Relaxed structures: R-3m As(0001) on Fm-3m Pd(111)

7 cells of As(0001) on 13 of Pd(111), with [5-4-10] along [3-41]; the film is strained by −0.3% and −0.3% in the plane and +1.0% along its normal. The learned potential PET-MAD placed the film on the substrate, for up to three pairs of terminations. DFT then relaxed up to 6 Å on each side of the interface, with the rest of the substrate held and the rest of the film rigid, and the same atoms of each slab alone.

The interface (As56Pd78), relaxed in r2SCAN+rVV10:
134
Lattice="-2.7557 9.5462 0 -6.8894 -7.1597 0 0 0 38.4" pbc="T T F"
Pd -6.887 -3.978 6.6
Pd -4.131 -3.978 6.6
Pd -8.265 -1.591 6.6
Pd -5.509 -1.591 6.6
Pd -2.753 -1.591 6.6
Pd -6.887 0.795 6.6
Pd -4.131 0.795 6.6
Pd -1.375 0.795 6.6
Pd -8.265 3.182 6.6
Pd -5.509 3.182 6.6
Pd -2.753 3.182 6.6
Pd -4.131 5.568 6.6
Pd -2.753 7.955 6.6
Pd -6.888 -5.572 8.855
Pd -5.511 -3.185 8.855
Pd -6.888 -0.799 8.855
Pd -4.133 -0.799 8.855
Pd -1.377 -0.799 8.855
Pd -8.266 1.588 8.855
Pd -5.511 1.588 8.855
Pd -2.755 1.588 8.855
Pd -6.888 3.975 8.855
Pd -4.133 3.974 8.855
Pd -1.377 3.975 8.855
Pd -5.511 6.361 8.855
Pd -2.755 6.361 8.855
Pd -5.511 -4.773 11.083
Pd -6.889 -2.387 11.083
Pd -4.134 -2.387 11.083
Pd -8.267 0 11.083
Pd -5.512 0 11.083
Pd -2.756 0 11.083
Pd 0 0 11.083
Pd -6.889 2.387 11.083
Pd -4.134 2.387 11.083
Pd -1.378 2.387 11.083
Pd -5.512 4.773 11.083
Pd -2.756 4.773 11.083
Pd -4.134 7.16 11.083
Pd -6.898 -3.953 13.324
Pd -4.147 -3.961 13.328
Pd -8.276 -1.574 13.308
Pd -5.513 -1.571 13.321
Pd -2.766 -1.581 13.321
Pd -6.903 0.819 13.306
Pd -4.138 0.811 13.328
Pd -1.391 0.82 13.326
Pd -8.287 3.208 13.319
Pd -5.53 3.2 13.317
Pd -2.771 3.195 13.327
Pd -4.149 5.576 13.318
Pd -2.771 7.973 13.304
Pd -6.898 -0.76 15.528
Pd -1.413 -0.757 15.547
Pd -8.295 1.626 15.525
Pd -5.51 1.624 15.546
Pd -2.781 6.385 15.526
Pd -6.911 -5.505 15.58
Pd -5.511 -3.143 15.585
Pd -4.119 -0.78 15.589
Pd -2.768 1.618 15.612
Pd -6.917 4.026 15.579
Pd -4.178 3.994 15.58
Pd -1.404 3.997 15.555
Pd -5.544 6.371 15.582
Pd -6.926 -2.364 17.789
Pd -8.296 0.012 17.761
Pd -5.566 0.004 17.773
Pd -0.002 -0.001 17.764
Pd -6.922 2.381 17.757
Pd -2.782 4.825 17.787
Pd -4.147 7.19 17.766
Pd -5.528 -4.771 17.943
Pd -4.175 2.405 17.924
Pd -4.167 -2.377 17.979
Pd -2.785 0.011 17.982
Pd -1.399 2.401 17.965
Pd -5.54 4.791 17.99
As -6.033 -3.228 19.842
As -2.924 3.565 19.813
As -5.212 6.624 19.834
As -4.508 0.243 19.889
As -0.882 0.565 19.887
As -6.69 3.391 19.889
As -8.28 -0.119 20.098
As -2.583 -0.738 21.236
As -4.732 2.394 21.204
As -0.977 2.725 21.205
As -3.201 5.749 21.243
As -6.279 -1.054 21.279
As -8.488 2.087 21.267
As -4.155 -4.089 21.363
As -5.921 -5.358 23.44
As -8.094 -2.289 23.426
As -4.349 -1.959 23.441
As -6.52 1.108 23.415
As -2.774 1.454 23.436
As -4.952 4.528 23.442
As -3.365 7.928 23.415
As -6.12 -3.204 24.732
As -8.285 -0.136 24.732
As -4.545 0.205 24.732
As -0.805 0.546 24.732
As -6.71 3.274 24.732
As -2.97 3.615 24.732
As -5.136 6.683 24.732
As -4.152 -4.114 27.055
As -6.317 -1.045 27.055
As -2.577 -0.704 27.055
As -8.482 2.023 27.055
As -4.742 2.364 27.055
As -1.002 2.705 27.055
As -3.167 5.774 27.055
As -5.922 -5.363 28.338
As -8.088 -2.295 28.338
As -4.348 -1.954 28.338
As -6.513 1.115 28.338
As -2.773 1.456 28.338
As -4.938 4.524 28.338
As -3.364 7.933 28.338
As -6.115 -3.201 30.661
As -8.28 -0.132 30.661
As -4.54 0.209 30.661
As -0.8 0.55 30.661
As -6.705 3.277 30.661
As -2.965 3.618 30.661
As -5.13 6.687 30.661
As -4.145 -4.109 31.958
As -6.311 -1.041 31.958
As -2.571 -0.7 31.958
As -8.476 2.027 31.958
As -4.736 2.368 31.958
As -0.996 2.709 31.958
As -3.161 5.778 31.958

The strained slab of R-3m As(0001) alone (As56), relaxed in r2SCAN+rVV10:
56
Lattice="-2.7557 9.5462 0 -6.8894 -7.1597 0 0 0 25.6" pbc="T T F"
As -6.117 -3.224 6.742
As -8.282 -0.157 6.741
As -4.542 0.184 6.74
As -0.801 0.524 6.74
As -6.708 3.252 6.742
As -2.968 3.592 6.741
As -5.134 6.661 6.742
As -4.149 -4.134 8.039
As -6.313 -1.064 8.039
As -2.574 -0.724 8.038
As -8.478 2.004 8.039
As -4.74 2.344 8.038
As -0.998 2.685 8.039
As -3.164 5.754 8.038
As -3.363 7.905 10.35
As -5.921 -5.391 10.351
As -8.087 -2.322 10.351
As -4.347 -1.982 10.35
As -6.512 1.086 10.351
As -2.772 1.427 10.35
As -4.938 4.496 10.351
As -6.118 -3.23 11.633
As -8.283 -0.162 11.633
As -4.543 0.179 11.633
As -0.803 0.52 11.633
As -6.709 3.248 11.633
As -2.969 3.589 11.633
As -5.134 6.657 11.633
As -4.15 -4.139 13.957
As -6.315 -1.071 13.957
As -2.575 -0.73 13.957
As -8.481 1.997 13.957
As -4.741 2.338 13.957
As -1.001 2.679 13.957
As -3.166 5.748 13.957
As -5.921 -5.389 15.24
As -8.086 -2.321 15.24
As -4.346 -1.98 15.24
As -6.511 1.089 15.24
As -2.771 1.43 15.24
As -4.937 4.498 15.24
As -3.362 7.907 15.24
As -6.113 -3.227 17.562
As -8.278 -0.158 17.562
As -4.538 0.183 17.562
As -0.798 0.524 17.562
As -6.704 3.251 17.562
As -2.964 3.592 17.562
As -5.129 6.66 17.562
As -4.144 -4.135 18.86
As -6.309 -1.067 18.86
As -2.569 -0.726 18.86
As -8.474 2.001 18.86
As -4.734 2.342 18.86
As -0.995 2.683 18.86
As -3.16 5.752 18.86
